Relaxed structures from a DFT study of these cases:
- an As dangling bond (backed by one As, one Ga and one In) with O in place of the As near the interface of Al2O3 on As-terminated In0.5Ga0.5As(001)
- an As dangling bond (backed by one As, one Ga and one In) near the interface of Al2O3 on As-terminated In0.5Ga0.5As(001)

They can include metastable forms and reference structures, such as a clean host or a free molecule. Learned potentials proposed many of the starting structures, and made any amorphous part.

A periodic cell (Al58As55Ga24H3In24O82, charge -2), relaxed in r2SCAN:
246
Lattice="11.849 0 0 0 11.7451 0 -0.5169 -0.4714 31.2563" pbc="T T T"
As 0.907 0.702 0.179
As 7.992 2.045 0.174
As 4.164 4.726 0.218
As 8.107 7.737 0.219
As 10.623 4.818 0.427
H 5.269 5.745 0.445
As 0.648 6.486 0.528
As 3.429 9.319 0.607
As 9.589 9.689 0.621
In 11.784 2.719 1.555
In 5.753 8.713 1.554
Ga 2.616 11.44 1.588
Ga 8.512 -0.005 1.719
In 5.731 2.914 1.65
Ga 2.617 5.697 1.907
Ga 8.978 5.932 1.864
In 11.659 8.599 1.901
As 4.085 1.289 2.992
As 10.06 1.363 3.113
As 7.362 4.397 3.111
As 4.156 7.181 3.197
As 7.228 10.17 3.193
As 1.397 4.092 3.292
As 1.365 10.121 3.314
As 10.096 7.279 3.528
Ga 8.662 2.813 4.588
In 5.619 11.647 4.643
Ga 2.82 2.702 4.68
In 5.679 5.691 4.704
Ga 2.771 8.62 4.697
In 11.548 11.599 4.693
In 11.691 5.622 4.782
Ga 8.605 8.746 4.783
As 1.383 1.282 6.136
As 7.278 1.352 6.088
As 4.128 4.183 6.18
As 9.987 4.215 6.166
As 1.415 7.163 6.19
As 7.236 7.219 6.172
As 4.086 10.136 6.153
As 9.982 10.174 6.228
Ga 8.608 -0.092 7.646
In 11.631 2.76 7.626
Ga 2.751 5.673 7.647
Ga 8.627 5.741 7.616
In 11.612 8.639 7.639
Ga 2.706 11.561 7.643
In 5.717 2.751 7.681
In 5.659 8.68 7.68
As 4.086 1.27 9.11
As 10.003 1.336 9.101
As 1.36 4.233 9.109
As 7.278 4.29 9.111
As 4.077 7.159 9.115
As 9.988 7.185 9.098
As 1.335 10.121 9.118
As 7.253 10.178 9.12
In 11.586 -0.136 10.602
Ga 2.721 2.737 10.581
Ga 8.662 2.835 10.57
In 5.667 5.722 10.64
In 11.566 5.684 10.581
Ga 2.672 8.596 10.581
Ga 8.631 8.701 10.577
In 5.652 -0.16 10.676
As 7.3 1.394 12.028
As 1.274 7.157 12.043
As 7.29 7.222 12.049
As 4.031 10.04 12.042
As 1.32 1.336 12.074
As 4.07 4.192 12.057
As 10.019 4.22 12.104
As 9.987 10.16 12.061
Ga 8.677 -0.017 13.532
Ga 2.609 5.611 13.487
Ga 8.682 5.774 13.525
Ga 2.623 11.488 13.492
In 5.734 2.808 13.597
In 5.66 8.63 13.576
In 11.547 8.657 13.557
In -0.223 2.795 13.671
As 4.044 1.228 14.82
As 3.979 7.058 14.85
As 7.219 10.309 14.87
As 7.286 4.421 15.045
As 1.256 10.104 15.04
As 9.898 7.27 15.062
As 10.096 1.287 15.171
As 1.284 4.319 15.175
Ga 2.653 2.549 16.385
Ga 8.706 2.949 16.42
Ga 2.607 8.456 16.391
Ga 8.451 8.878 16.427
In 5.421 5.666 16.529
In 5.443 11.48 16.455
In -0.087 6.214 16.644
In 11.503 11.339 16.868
O 1.442 7.39 17.296
As 6.39 7.892 17.543
As 1.999 0.544 17.692
As 7.278 1.405 17.708
As 4.519 3.475 17.68
H 8.385 0.343 17.776
As 4.471 9.481 17.888
As 10.094 4.694 18.204
As 9.893 9.644 18.206
Al 3.049 3.984 19.405
O 1.476 4.747 19.741
O 0.06 2.142 19.849
Al -0.12 3.926 19.847
O 6.904 5.808 19.789
Al 6.94 7.786 19.906
Al 1.584 1.145 19.957
Al 8.662 5.653 19.988
Al 7.476 1.759 20.104
O 6.951 9.543 20.13
Al 8.537 10.472 20.226
O 4.66 0.343 20.36
O 9.119 2.417 20.411
O 2.801 2.479 20.479
O 8.731 7.405 20.494
Al 10.532 1.338 20.556
O 3.861 5.158 20.554
Al 5.786 10.809 20.599
O 10.017 -0.282 20.694
O 7.348 0.097 20.713
O 6.111 2.75 20.746
Al 4.493 1.948 20.791
Al 5.519 5.694 20.853
Al 2.192 5.878 21.029
O 5.514 7.454 21.091
O 1.087 0.025 21.187
O 2.696 7.563 21.384
O 11.224 3.931 21.607
O 8.751 4.895 21.612
O 0.455 6.447 21.572
Al 9.808 8.24 21.739
O -0.315 8.924 21.796
O 8.958 9.753 21.937
Al 4.231 8.323 21.957
O 4.829 10.031 21.984
Al 9.404 3.279 22.079
Al 0.639 10.478 22.21
Al 1.119 7.944 22.303
O 10.427 1.431 22.357
O 6.251 5.096 22.394
O 4.371 2.679 22.509
Al 6.223 3.295 22.478
O 2.016 4.796 22.517
Al 9.759 11.287 22.527
Al 0.206 5.098 22.641
O 7.853 2.521 22.678
Al 2.748 3.291 22.948
Al 7.918 5.879 22.873
O 1.93 9.521 22.94
O 9.354 7.07 23.044
Al 11.387 2.245 23.539
O 1.283 2.459 23.512
Al 4.874 10.992 23.522
O 11.311 11.016 23.485
O 5.957 0.77 23.678
O 4.128 7.762 23.68
O 8.586 -0.098 23.845
O 10.112 3.404 23.812
Al 7.594 1.356 23.959
O 1.309 7.425 24.023
O 3.601 0.545 24.105
O 7.074 7.106 24.165
O 6.083 3.188 24.308
O -0.26 5.305 24.349
O 6.223 10.028 24.317
Al 4.704 1.945 24.436
O 8.235 4.956 24.414
Al 2.622 8.671 24.461
O 3.286 3.329 24.715
Al 8.807 7.521 24.687
Al 5.412 7.237 24.757
O 3.83 10.007 24.779
Al 7.889 10.315 24.862
O 9.115 9.151 24.972
Al 6.649 4.64 25.101
Al 9.945 4.721 25.073
Al -0.252 -0.276 25.168
O -0.241 1.539 25.173
O 5.129 5.543 25.302
Al 0.912 6.253 25.269
Al 1.526 2.387 25.354
Al 3.031 -0.305 25.606
O 8.045 1.676 25.696
O 1.276 10.767 25.725
Al 3.65 4.657 25.865
O 2.515 5.936 25.941
O 9.7 6.556 25.906
Al 5.42 9.905 25.936
O 2.28 8.501 26.242
O 2.493 1.26 26.316
O 5.031 1.91 26.256
O 5.373 8.142 26.3
O 10.286 -0.062 26.369
Al 9.76 1.732 26.421
O 1.025 3.653 26.378
O 9.891 3.59 26.469
O 7.16 10.344 26.521
Al 6.681 2.291 26.674
O 6.828 4.069 26.737
O 0.37 6.76 26.884
O 4.413 11.07 26.859
Al 10.598 7.486 27.205
O 11.177 9.186 27.224
Al 1.143 9.575 27.228
Al 2.195 7.05 27.433
Al 3.594 2.013 27.529
O 3.605 3.845 27.474
Al 10.672 10.792 27.865
Al 5.236 7.622 28.018
Al 1.125 3.612 28.092
Al 7.776 9.976 28.139
O 9.507 1.878 28.245
O 3.855 6.528 28.23
O 8.487 8.38 28.2
Al 9.728 3.682 28.273
Al 6.782 4.817 28.33
O 0.525 11.117 28.265
O 7.009 1.98 28.351
O 6.608 6.559 28.396
O 1.815 8.484 28.587
Al 4.816 11.174 28.614
O 1.935 2.101 28.662
O 9.133 11.039 28.681
O -0.477 4.058 28.778
O 8.487 4.885 28.761
O 1.716 5.244 28.768
O 10.385 6.708 28.811
O 4.733 9.14 28.796
O 4.549 1.298 28.878
Al 3.638 4.89 28.987
O 6.625 11.105 28.954
Al 8.119 0.762 29.098
Al 8.473 6.821 29.059
O 5.494 4.055 29.244
O 3.03 11.041 29.197
Al 1.587 0.419 29.315
Al -0.053 5.702 29.384
Al 5.788 2.304 29.634
Al 3.079 9.28 29.558
H 9.512 9.433 30.454

A periodic cell (Al58As55Ga24H3In24O82, charge -1, net moment 1 μB), relaxed in r2SCAN:
246
Lattice="11.849 0 0 0 11.7451 0 -0.5169 -0.4714 31.2563" pbc="T T T"
As 0.941 0.742 0.216
As 7.937 2.074 0.228
As 4.131 4.7 0.19
As 8.113 7.732 0.252
As 10.635 4.813 0.398
H 5.237 5.722 0.401
As 0.656 6.484 0.492
As 3.464 9.345 0.622
As 9.594 9.694 0.644
In 11.794 2.742 1.576
In 5.779 8.708 1.569
Ga 2.641 11.453 1.61
In 5.711 2.929 1.688
Ga 8.513 -0.002 1.75
Ga 2.615 5.695 1.9
Ga 8.997 5.924 1.861
In 11.68 8.591 1.894
As 4.097 1.288 3.024
As 10.073 1.371 3.121
As 7.376 4.404 3.121
As 4.171 7.17 3.189
As 7.243 10.164 3.217
As 1.41 4.103 3.308
As 1.384 10.115 3.313
As 10.124 7.267 3.525
Ga 8.678 2.815 4.596
Ga 2.835 2.705 4.695
In 5.7 5.699 4.712
Ga 2.794 8.615 4.694
In 5.644 11.648 4.665
In 11.572 11.598 4.69
In 11.712 5.629 4.801
Ga 8.637 8.735 4.786
As 1.407 1.275 6.145
As 7.31 1.346 6.103
As 4.157 4.18 6.187
As 10.013 4.21 6.176
As 1.449 7.161 6.2
As 7.269 7.213 6.181
As 4.112 10.126 6.16
As 10.02 10.163 6.226
Ga 8.65 -0.106 7.642
In 11.66 2.755 7.63
Ga 8.66 5.734 7.625
In 11.648 8.636 7.645
Ga 2.739 11.554 7.648
In 5.749 2.748 7.685
Ga 2.786 5.667 7.65
In 5.695 8.676 7.683
As 4.125 1.261 9.117
As 10.041 1.319 9.103
As 1.397 4.225 9.112
As 7.316 4.279 9.119
As 4.12 7.147 9.117
As 10.031 7.175 9.109
As 1.377 10.109 9.129
As 7.307 10.161 9.122
In 11.629 -0.146 10.601
Ga 2.761 2.732 10.58
Ga 8.703 2.816 10.563
In 5.707 5.712 10.639
In 11.613 5.676 10.586
Ga 2.722 8.583 10.579
Ga 8.678 8.684 10.586
In 5.715 11.578 10.659
As 7.341 1.39 12.037
As 4.112 10.019 12.023
As 1.369 1.324 12.074
As 4.112 4.184 12.065
As 10.068 4.19 12.099
As 1.334 7.138 12.053
As 7.334 7.199 12.06
As 10.04 10.147 12.072
Ga 2.717 11.481 13.44
Ga 8.728 -0.024 13.519
Ga 2.664 5.598 13.507
Ga 8.717 5.722 13.509
In 5.77 2.8 13.602
In 5.705 8.602 13.584
In 11.614 8.644 13.554
In -0.172 2.781 13.671
As 4.077 1.226 14.828
As 4.049 7.019 14.897
As 7.255 10.316 14.857
As 9.966 7.211 15.023
As 1.399 10.078 14.98
As 7.327 4.387 15.074
As 10.137 1.284 15.174
As 1.34 4.291 15.195
Ga 8.55 8.871 16.32
Ga 2.694 2.521 16.417
Ga 2.66 8.422 16.405
In 5.477 11.485 16.449
Ga 8.745 2.925 16.46
In 5.504 5.645 16.594
In -0.035 6.175 16.641
In -0.183 11.348 16.714
O 1.478 7.375 17.314
As 6.473 7.932 17.527
H 8.398 0.288 17.714
As 7.311 1.348 17.731
As 2.049 0.565 17.785
As 4.535 3.432 17.77
As 10.317 9.39 17.897
As 4.535 9.498 17.911
As 10.087 4.662 18.204
Al 3.004 3.996 19.42
O 9.664 -0.22 19.735
O 1.413 4.704 19.745
Al -0.169 3.804 19.847
O 6.902 5.895 19.818
Al 6.933 7.856 19.894
O 0.004 2.016 19.963
Al 8.664 5.727 19.956
Al 1.569 1.097 20.075
Al 7.48 1.762 20.142
O 6.958 9.63 20.152
O 4.539 0.397 20.295
O 8.766 7.502 20.411
Al 10.419 1.096 20.484
O 9.141 2.368 20.499
O 3.835 5.198 20.536
Al 8.359 10.68 20.455
Al 5.631 10.836 20.559
Al 4.52 2.023 20.691
O 2.74 2.54 20.665
O 6.135 2.83 20.683
O 7.152 0.181 20.897
Al 5.495 5.763 20.86
Al 2.137 5.891 21.005
O 5.481 7.528 21.086
O 1.139 -0.063 21.295
O 2.646 7.559 21.395
O 11.16 3.892 21.591
O 8.759 4.983 21.597
O 0.394 6.429 21.584
Al 9.854 8.276 21.644
O -0.297 8.93 21.831
O 9.136 9.903 21.856
Al 9.348 3.348 22.002
Al 4.165 8.346 21.978
O 4.751 10.064 21.982
O 10.498 0.784 22.268
Al 6.2 3.35 22.436
O 6.255 5.153 22.399
Al 1.092 7.89 22.366
Al 0.659 10.437 22.356
O 4.439 2.691 22.465
O 2.006 4.803 22.474
O 7.815 2.577 22.64
Al 0.207 5.024 22.61
Al 2.723 3.22 22.663
Al 7.942 5.929 22.899
O 9.31 7.189 22.98
O 1.939 9.436 23.022
Al 9.746 10.904 23.175
Al 11.43 1.887 23.312
O 1.257 2.461 23.281
Al 4.81 11.007 23.541
O 5.904 0.771 23.729
O 10.112 3.028 23.67
O 4.118 7.751 23.694
O 11.412 10.762 23.8
O 8.484 0.048 24
Al 7.485 1.506 24.001
O 3.545 0.543 24.087
O 1.25 7.328 24.07
O 7.106 7.09 24.21
O 6.13 3.174 24.297
O -0.387 5.2 24.302
O 6.146 10.032 24.344
Al 4.645 1.973 24.398
O 8.327 4.888 24.373
Al 2.598 8.597 24.535
O 9.072 9.459 24.518
O 3.239 3.321 24.587
Al 8.827 7.74 24.61
Al 5.408 7.212 24.757
O 3.781 9.998 24.825
Al 9.972 4.326 24.884
Al 7.73 10.465 24.935
O -0.011 1.429 24.989
Al 6.691 4.653 25.082
Al 1.551 2.421 25.174
O 5.128 5.507 25.245
Al 0.837 6.109 25.297
Al -0.118 -0.256 25.373
Al 3.032 -0.27 25.641
O 7.912 1.687 25.796
Al 3.617 4.634 25.777
O 2.495 5.922 25.921
O 1.366 10.764 25.915
O 9.585 6.986 25.951
Al 5.329 9.874 25.962
O 4.952 1.987 26.237
O 0.998 3.705 26.219
O 2.47 1.325 26.259
O 5.338 8.115 26.294
O 2.256 8.461 26.299
O 9.874 3.482 26.435
O 10.339 0.064 26.468
Al 9.543 1.69 26.58
O 7.122 10.274 26.574
Al 6.565 2.351 26.743
O 6.827 4.115 26.733
O 0.319 6.727 26.887
O 4.422 11.129 26.861
Al 10.609 7.562 27.228
O 11.162 9.264 27.253
Al 1.157 9.575 27.319
O 3.529 3.874 27.427
Al 3.517 2.054 27.508
Al 2.167 7.003 27.451
Al 1.116 3.67 27.956
Al 5.222 7.638 28.026
Al 10.643 10.841 27.972
O 3.85 6.544 28.232
Al 7.703 10.036 28.237
Al 9.705 3.726 28.286
Al 6.768 4.863 28.328
O 9.391 1.95 28.355
O 6.909 2.045 28.412
O 6.604 6.599 28.404
O 8.415 8.482 28.369
O 0.484 11.145 28.361
O 1.864 2.146 28.6
O 1.791 8.463 28.641
Al 4.762 11.235 28.624
O 11.367 4.118 28.669
O 8.476 4.93 28.745
O 1.699 5.305 28.685
O 9.063 11.131 28.702
O 10.361 6.771 28.822
O 4.718 9.173 28.769
O 4.465 1.356 28.877
Al 3.63 4.905 28.954
O 6.558 11.191 28.989
Al 8.453 6.872 29.082
Al 8.011 0.824 29.187
O 5.435 4.118 29.203
O 2.993 11.053 29.179
Al 1.568 0.475 29.337
Al -0.066 5.744 29.335
Al 3.075 9.289 29.573
Al 5.677 2.372 29.686
H 9.506 9.433 30.473

A periodic cell (Al58As55Ga24H3In24O82), relaxed in r2SCAN:
246
Lattice="11.849 0 0 0 11.7451 0 -0.5169 -0.4714 31.2563" pbc="T T T"
As 0.943 0.749 0.228
As 7.937 2.075 0.229
As 4.14 4.715 0.203
As 8.122 7.746 0.264
As 10.657 4.853 0.414
H 5.246 5.743 0.386
As 0.682 6.515 0.499
As 3.475 9.364 0.635
As 9.602 9.71 0.646
In 11.813 2.769 1.572
In 5.796 8.73 1.567
Ga 2.659 11.479 1.613
In 5.727 2.956 1.692
Ga 8.523 0.018 1.751
Ga 2.632 5.724 1.909
Ga 9.016 5.958 1.878
In 11.7 8.625 1.89
As 4.113 1.319 3.03
As 10.086 1.402 3.118
As 7.394 4.432 3.127
As 4.189 7.201 3.195
As 7.254 10.193 3.222
As 1.425 4.13 3.312
As 1.402 10.144 3.318
As 10.148 7.31 3.534
Ga 8.697 2.849 4.594
In 5.663 -0.061 4.667
Ga 2.854 2.74 4.695
In 5.721 5.733 4.711
Ga 2.814 8.648 4.695
In 11.591 11.636 4.68
In 11.733 5.663 4.798
Ga 8.658 8.782 4.784
As 1.421 1.31 6.144
As 7.328 1.388 6.11
As 4.175 4.219 6.191
As 10.031 4.249 6.177
As 1.469 7.195 6.205
As 7.294 7.252 6.175
As 4.13 10.164 6.163
As 10.034 10.219 6.231
In 11.679 2.793 7.622
Ga 2.809 5.706 7.65
Ga 8.68 5.779 7.615
In 11.658 8.676 7.624
Ga 2.753 11.594 7.639
Ga 8.675 -0.041 7.652
In 5.77 2.795 7.684
In 5.729 8.722 7.667
As 4.138 1.307 9.109
As 10.053 1.402 9.136
As 1.411 4.264 9.111
As 7.339 4.331 9.125
As 4.164 7.187 9.106
As 10.044 7.222 9.107
As 1.377 10.152 9.113
As 7.339 10.206 9.12
Ga 2.744 8.626 10.518
In 5.751 -0.106 10.628
In 11.635 -0.101 10.589
Ga 2.775 2.775 10.566
Ga 8.72 2.916 10.607
In 11.615 5.712 10.57
In 5.742 5.757 10.645
Ga 8.708 8.738 10.583
As 7.366 1.443 12.042
As 1.393 7.147 11.992
As 4.116 10.079 11.951
As 1.371 1.375 12.059
As 4.147 4.214 12.056
As 7.356 7.274 12.089
As 10.062 10.185 12.087
As 10.069 4.332 12.191
Ga 2.765 -0.197 13.381
Ga 8.74 0.019 13.518
Ga 2.685 5.608 13.476
In 5.62 8.624 13.521
In -0.092 8.713 13.456
In 5.812 2.862 13.607
Ga 8.683 5.872 13.636
In -0.186 2.805 13.661
As 4.091 1.283 14.801
As 7.076 10.44 14.756
As 4.023 7.043 14.887
As 1.5 10.119 14.914
As 7.355 4.438 15.143
As 10.115 1.317 15.177
As 1.399 4.243 15.168
As 10.279 7.375 15.156
Ga 2.677 2.469 16.415
Ga 2.654 8.447 16.413
Ga 8.076 9.11 16.422
In 5.373 -0.201 16.491
Ga 8.766 2.953 16.529
In 5.42 5.616 16.569
In -0.215 11.277 16.557
In 0.128 6.047 16.672
As 10.28 8.952 17.233
O 1.534 7.369 17.356
As 6.271 7.932 17.597
H 8.385 0.281 17.721
As 7.297 1.345 17.742
As 1.988 0.483 17.762
As 4.518 3.404 17.756
As 4.415 9.559 17.952
As 10.109 4.639 18.2
Al 3.003 3.957 19.426
O 1.408 4.663 19.736
O 9.701 11.389 19.704
Al -0.166 3.743 19.846
O 6.912 5.894 19.815
O -0.007 1.954 19.948
Al 6.926 7.837 19.919
Al 8.677 5.716 19.953
Al 1.565 1.047 20.068
O 6.959 9.613 20.147
Al 7.461 1.742 20.162
O 4.549 0.366 20.283
O 8.79 7.5 20.383
Al 10.415 1.003 20.458
O 9.145 2.292 20.485
O 3.834 5.168 20.526
Al 8.359 10.655 20.483
O 2.739 2.488 20.624
Al 5.634 10.812 20.585
Al 4.503 1.981 20.72
O 6.108 2.805 20.683
O 7.16 0.157 20.912
Al 5.493 5.737 20.855
Al 2.132 5.858 21
O 5.478 7.503 21.096
O 1.141 -0.11 21.291
O 2.642 7.524 21.394
O 11.156 3.851 21.576
O 8.76 4.946 21.58
O 0.387 6.393 21.577
Al 9.847 8.24 21.667
O -0.306 8.894 21.828
O 9.119 9.861 21.875
Al 9.348 3.3 21.981
Al 4.153 8.316 21.991
O 4.75 10.036 21.992
O 10.497 0.718 22.251
Al 6.187 3.32 22.44
O 6.254 5.119 22.386
Al 1.087 7.852 22.368
Al 0.653 10.4 22.364
O 4.418 2.66 22.468
O 2 4.769 22.466
O 7.803 2.54 22.617
Al 0.198 4.985 22.603
Al 2.718 3.201 22.716
Al 7.937 5.878 22.902
O 9.287 7.15 22.98
O 1.935 9.397 23.022
Al 9.738 10.852 23.199
Al 11.422 1.829 23.302
O 1.245 2.426 23.282
Al 4.803 10.974 23.557
O 5.898 0.744 23.721
O 10.105 2.976 23.65
O 4.109 7.717 23.701
O 11.408 10.717 23.811
O 8.478 0.016 24.004
Al 7.481 1.476 23.996
O 3.541 0.51 24.097
O 1.238 7.291 24.07
O 7.093 7.035 24.222
O 6.125 3.146 24.292
O -0.397 5.157 24.292
Al 4.641 1.938 24.412
O 8.325 4.837 24.365
O 6.14 10.004 24.355
Al 2.587 8.561 24.545
O 9.057 9.422 24.519
O 3.228 3.292 24.592
Al 8.807 7.701 24.618
Al 5.395 7.174 24.768
O 3.772 9.963 24.832
Al 9.969 4.271 24.872
Al 7.722 10.437 24.949
O -0.021 1.385 24.984
Al 6.687 4.625 25.088
Al 1.529 2.382 25.186
O 5.117 5.468 25.249
Al 0.823 6.07 25.299
Al -0.127 -0.297 25.386
Al 3.025 -0.304 25.652
O 7.901 1.657 25.793
Al 3.606 4.603 25.789
O 2.482 5.889 25.922
O 1.361 10.732 25.927
O 9.571 6.954 25.956
Al 5.322 9.839 25.974
O 4.944 1.965 26.241
O 0.982 3.674 26.221
O 2.462 1.296 26.262
O 5.333 8.08 26.301
O 2.243 8.427 26.306
O 9.869 3.441 26.428
O 10.326 0.028 26.472
Al 9.529 1.652 26.585
O 7.113 10.244 26.585
Al 6.558 2.322 26.747
O 6.825 4.087 26.737
O 0.306 6.694 26.884
O 4.418 11.102 26.864
Al 10.599 7.53 27.231
O 11.153 9.233 27.254
Al 1.147 9.542 27.33
O 3.514 3.844 27.434
Al 3.503 2.025 27.517
Al 2.152 6.968 27.458
Al 1.104 3.645 27.96
Al 5.213 7.606 28.036
Al 10.63 10.806 27.98
O 3.84 6.513 28.233
Al 9.696 3.697 28.278
Al 6.761 4.835 28.335
Al 7.692 10.007 28.251
O 9.38 1.922 28.356
O 6.9 2.012 28.413
O 6.596 6.57 28.419
O 8.408 8.455 28.374
O 0.468 11.114 28.372
O 1.853 2.119 28.6
O 1.781 8.43 28.649
Al 4.753 11.207 28.631
O 11.354 4.089 28.675
O 1.685 5.278 28.69
O 9.052 11.105 28.709
O 8.47 4.899 28.75
O 10.352 6.744 28.827
O 4.708 9.145 28.771
O 4.455 1.328 28.884
Al 3.621 4.878 28.961
O 6.548 11.163 29.002
Al 8.447 6.848 29.09
Al 8.002 0.798 29.194
O 5.425 4.086 29.202
O 2.978 11.026 29.171
Al 1.556 0.449 29.339
Al -0.082 5.714 29.351
Al 3.064 9.264 29.576
Al 5.67 2.343 29.687
H 9.508 9.444 30.473

A periodic cell (Al58As55Ga24H3In24O82, charge +2), relaxed in r2SCAN:
246
Lattice="11.849 0 0 0 11.7451 0 -0.5169 -0.4714 31.2563" pbc="T T T"
As 0.916 0.733 0.239
As 4.142 4.724 0.228
As 7.955 2.076 0.259
As 8.121 7.752 0.273
As 10.662 4.867 0.424
H 5.252 5.748 0.407
As 0.687 6.527 0.516
As 9.604 9.714 0.645
As 3.471 9.364 0.652
In 11.814 2.775 1.56
In 5.803 8.742 1.551
Ga 2.655 11.484 1.606
Ga 8.529 0.021 1.749
In 5.731 2.956 1.689
Ga 2.633 5.739 1.917
Ga 9.018 5.964 1.88
In 11.703 8.641 1.881
As 4.112 1.326 3.014
As 10.092 1.408 3.109
As 7.397 4.434 3.115
As 4.197 7.216 3.184
As 7.257 10.197 3.212
As 1.426 4.135 3.301
As 1.406 10.15 3.311
As 10.154 7.322 3.523
In 5.667 -0.049 4.634
Ga 8.7 2.853 4.566
Ga 2.861 2.749 4.666
In 5.726 5.741 4.68
Ga 2.823 8.66 4.669
In 11.595 11.643 4.652
In 11.741 5.677 4.768
Ga 8.661 8.787 4.755
As 1.43 1.318 6.108
As 7.331 1.393 6.084
As 10.028 4.269 6.14
As 7.295 7.258 6.144
As 4.136 10.18 6.135
As 4.183 4.231 6.16
As 1.485 7.204 6.178
As 10.043 10.216 6.199
In 11.684 2.812 7.545
Ga 8.677 -0.054 7.591
In 5.779 2.814 7.638
Ga 2.831 5.721 7.605
Ga 8.679 5.79 7.566
In 5.731 8.732 7.613
In 11.676 8.685 7.576
Ga 2.768 11.618 7.59
As 10.053 1.406 9.039
As 1.422 4.273 9.046
As 4.15 1.33 9.072
As 7.341 4.349 9.092
As 4.184 7.204 9.081
As 10.055 7.229 9.055
As 1.399 10.172 9.063
As 7.336 10.202 9.077
In 11.656 -0.051 10.476
Ga 2.791 2.817 10.491
Ga 8.71 2.871 10.499
In 11.608 5.689 10.479
Ga 2.773 8.667 10.456
Ga 8.726 8.741 10.506
In 5.758 -0.093 10.565
In 5.773 5.793 10.617
As 1.355 7.188 11.886
As 4.156 10.086 11.926
As 1.391 1.405 11.979
As 7.354 1.458 11.99
As 4.132 4.262 12.014
As 10.05 10.268 11.959
As 10.102 4.215 12.061
As 7.461 7.257 12.095
Ga 2.785 -0.144 13.273
Ga 2.665 5.728 13.341
In -0.157 8.752 13.284
Ga 8.738 0.037 13.443
In 5.783 2.874 13.532
Ga 8.765 5.649 13.533
In 5.77 8.709 13.469
In -0.197 2.748 13.601
As 4.057 1.328 14.752
As 4.108 7.049 14.769
As 9.831 7.597 14.796
As 1.407 10.191 14.775
As 7.171 10.501 14.808
As 1.396 4.307 15.072
As 7.34 4.385 15.1
As 10.136 1.26 15.163
Ga 3.159 8.95 15.87
Ga 8.34 9.006 16.266
In 5.454 -0.067 16.437
Ga 2.696 2.506 16.425
Ga 8.638 2.785 16.439
O 11.011 7.598 16.352
In 11.538 5.547 16.607
In 5.494 5.697 16.553
In -0.165 11.278 16.633
As 6.41 7.993 17.521
As 10.463 9.012 17.59
As 2.03 0.498 17.724
As 4.519 3.524 17.685
H 8.316 0.231 17.802
As 4.502 9.591 17.78
As 7.265 1.329 17.86
As 9.935 4.436 18.306
Al 3.021 3.948 19.42
O 1.412 4.669 19.732
O 9.724 11.396 19.695
O 6.868 5.926 19.804
O 0.007 1.951 19.94
Al -0.141 3.732 19.893
Al 6.896 7.87 19.912
Al 1.572 1.028 20.03
Al 8.617 5.737 19.997
O 6.945 9.653 20.151
O 4.617 0.328 20.315
Al 7.46 1.771 20.314
O 2.771 2.428 20.447
O 8.761 7.51 20.395
Al 10.435 1.004 20.483
O 9.164 2.302 20.512
O 3.823 5.162 20.539
Al 8.393 10.655 20.491
O 6.043 2.792 20.719
Al 4.46 1.929 20.795
Al 5.725 10.858 20.767
Al 5.465 5.767 20.869
O 7.234 0.161 21.026
Al 2.139 5.837 21.041
O 5.444 7.54 21.077
O 1.148 -0.13 21.253
O 2.641 7.514 21.401
O 11.154 3.864 21.599
O 8.732 4.952 21.599
O 0.39 6.387 21.588
Al 9.854 8.232 21.678
O -0.299 8.889 21.833
O 9.135 9.855 21.877
Al 9.345 3.315 22.013
Al 4.133 8.328 22.033
O 4.767 10.037 22.061
O 10.515 0.731 22.268
O 6.225 5.138 22.388
Al 1.089 7.853 22.382
Al 0.662 10.403 22.365
O 4.338 2.672 22.493
Al 6.132 3.342 22.466
O 1.987 4.771 22.506
O 7.766 2.542 22.587
Al 0.18 5.003 22.641
Al 2.715 3.267 22.937
Al 7.912 5.891 22.936
O 9.289 7.146 22.99
O 1.954 9.396 23.02
Al 9.731 10.826 23.231
Al 11.406 1.834 23.355
O 1.237 2.434 23.366
Al 4.789 10.974 23.629
O 5.881 0.76 23.707
O 10.082 2.989 23.675
O 4.104 7.708 23.726
O 11.414 10.714 23.814
O 8.475 0.023 24.008
Al 7.472 1.478 23.996
O 1.228 7.299 24.082
O 3.537 0.508 24.158
O 7.089 7.066 24.216
O 6.101 3.15 24.297
O 11.442 5.162 24.325
O 8.296 4.836 24.386
O 6.144 10.037 24.409
Al 4.642 1.922 24.479
O 9.058 9.437 24.522
Al 8.808 7.713 24.628
Al 2.58 8.562 24.577
O 3.242 3.302 24.688
Al 5.398 7.178 24.797
Al 9.95 4.289 24.913
O 3.769 9.953 24.872
O -0.062 1.366 25.033
Al 7.733 10.458 24.995
Al 6.675 4.602 25.136
Al 1.48 2.348 25.284
O 5.123 5.473 25.288
Al 0.803 6.101 25.33
Al -0.149 -0.33 25.413
Al 3.019 -0.32 25.709
O 7.889 1.654 25.797
Al 3.614 4.624 25.87
O 2.456 5.878 25.947
O 1.351 10.715 25.94
O 9.57 6.949 25.955
Al 5.336 9.837 26.027
O 2.455 1.277 26.321
O 4.95 1.949 26.283
O 0.952 3.649 26.287
O 5.342 8.077 26.329
O 2.231 8.411 26.331
O 10.292 -0.002 26.486
O 9.851 3.438 26.451
Al 9.524 1.642 26.602
O 7.129 10.242 26.626
Al 6.564 2.295 26.796
O 6.816 4.061 26.775
O 0.284 6.701 26.913
O 4.423 11.097 26.902
Al 10.568 7.533 27.262
O 11.141 9.23 27.27
Al 1.133 9.529 27.356
O 3.517 3.837 27.485
Al 2.131 6.955 27.499
Al 3.497 2.018 27.576
Al 1.091 3.637 28.022
Al 10.622 10.8 28.008
Al 5.207 7.595 28.064
O 3.835 6.498 28.247
Al 9.689 3.682 28.31
Al 7.701 9.988 28.293
O 9.381 1.904 28.371
Al 6.757 4.824 28.372
O 6.592 6.56 28.444
O 8.427 8.433 28.367
O 0.464 11.111 28.38
O 6.906 1.988 28.454
O 1.856 2.115 28.65
O 11.342 4.079 28.718
O 1.673 5.282 28.718
O 1.769 8.422 28.674
Al 4.755 11.196 28.673
O 8.465 4.886 28.777
O 4.7 9.134 28.793
O 9.055 11.088 28.753
O 4.46 1.315 28.927
O 10.339 6.733 28.851
Al 3.619 4.876 29.008
O 6.55 11.14 29.044
Al 8.444 6.835 29.116
Al 8.008 0.778 29.234
O 5.429 4.072 29.24
O 2.971 11.018 29.191
Al 1.547 0.437 29.366
Al -0.1 5.711 29.383
Al 3.054 9.256 29.595
Al 5.677 2.332 29.727
H 9.514 9.438 30.473
